Relaxed point defects in Co7NiSi16 (Fm-3m)

Each is one defect in a periodic cell, named by the atoms that it adds and removes. Nearby atoms may have rearranged, and its site needn't be the most stable one. Unless it was free, the lattice is the bulk crystal's, which may come from another functional.

One interstitial Be atom (BeCo28Ni4Si64), relaxed in r2SCAN with the lattice free:
97
Lattice="0 0 -10.6467 10.6467 0 0 0 -10.6467 0" pbc="T T T"
Co 5.349 -5.312 -10.631
Ni 10.633 -5.31 -10.629
Ni 5.351 -0.028 -10.629
Co 10.634 -0.026 -10.631
Si 1.336 -9.325 -9.326
Si 3.981 -9.305 -9.309
Si 6.679 -9.305 -9.301
Si 9.322 -9.322 -9.319
Si 1.356 -6.68 -9.309
Si 4 -6.66 -9.326
Si 6.661 -6.663 -9.319
Si 9.304 -6.68 -9.301
Si 1.356 -3.982 -9.301
Si 3.998 -4 -9.319
Si 6.666 -3.995 -9.314
Si 9.3 -3.978 -9.297
Si 3.98 -1.357 -9.301
Si 6.683 -1.36 -9.297
Si 1.338 -1.339 -9.319
Si 9.317 -1.344 -9.314
Co 2.668 -10.643 -7.988
Co 0.018 -7.993 -7.988
Co 5.319 -7.993 -7.988
Co 2.668 -5.342 -7.988
Co 7.992 -5.334 -7.988
Co 0.01 -2.669 -7.988
Co 5.327 -2.669 -7.988
Co 7.992 -0.004 -7.988
Si 1.356 -9.305 -6.667
Si 4 -9.325 -6.65
Si 6.661 -9.322 -6.658
Si 9.304 -9.305 -6.676
Si 1.336 -6.66 -6.65
Si 3.981 -6.68 -6.667
Si 6.679 -6.68 -6.676
Si 9.322 -6.663 -6.658
Si 1.338 -4 -6.658
Si 3.98 -3.982 -6.676
Si 6.683 -3.978 -6.679
Si 9.317 -3.995 -6.663
Si 1.356 -1.357 -6.676
Si 9.3 -1.36 -6.679
Si 3.998 -1.339 -6.658
Si 6.666 -1.344 -6.663
Co 2.668 -7.993 -5.262
Co 7.992 -7.993 -5.315
Ni 5.351 -5.31 -5.347
Co 10.634 -5.312 -5.345
Co 2.668 -2.669 -5.315
Co 7.992 -2.669 -5.323
Co 5.349 -0.026 -5.345
Ni 10.633 -0.028 -5.347
Si 4.059 -9.383 -4.055
Si 1.278 -6.602 -4.055
Si 1.288 -9.373 -4.045
Si 6.654 -9.325 -3.997
Si 9.313 -9.305 -3.977
Si 6.67 -6.68 -3.977
Si 9.329 -6.66 -3.997
Si 4.048 -6.613 -4.045
Si 1.336 -4.007 -3.997
Si 3.981 -3.99 -3.977
Si 6.679 -3.982 -3.977
Si 9.322 -4 -3.995
Si 9.304 -1.357 -3.977
Si 1.356 -1.348 -3.977
Si 4 -1.331 -3.997
Si 6.661 -1.339 -3.995
Co 2.668 -10.59 -2.665
Co 7.992 -10.643 -2.665
Co 0.071 -7.993 -2.665
Be 2.668 -7.993 -2.665
Co 5.266 -7.993 -2.665
Co 2.668 -5.395 -2.665
Co 7.992 -5.342 -2.665
Co 0.018 -2.669 -2.665
Co 5.319 -2.669 -2.665
Si 6.67 -9.305 -1.352
Si 9.313 -6.68 -1.352
Si 1.356 -3.99 -1.352
Si 9.304 -3.982 -1.353
Si 6.679 -1.357 -1.353
Si 3.981 -1.348 -1.352
Si 1.278 -9.383 -1.274
Si 4.048 -9.373 -1.285
Si 9.329 -9.325 -1.333
Si 6.654 -6.66 -1.333
Si 1.288 -6.612 -1.285
Si 4.059 -6.602 -1.274
Si 4 -4.007 -1.333
Si 6.661 -4 -1.335
Si 1.336 -1.331 -1.333
Si 9.322 -1.339 -1.335
Co 2.668 -7.993 -0.067
Co 7.992 -7.993 -0.015
Co 2.668 -2.669 -0.015
Co 7.992 -2.669 -0.007
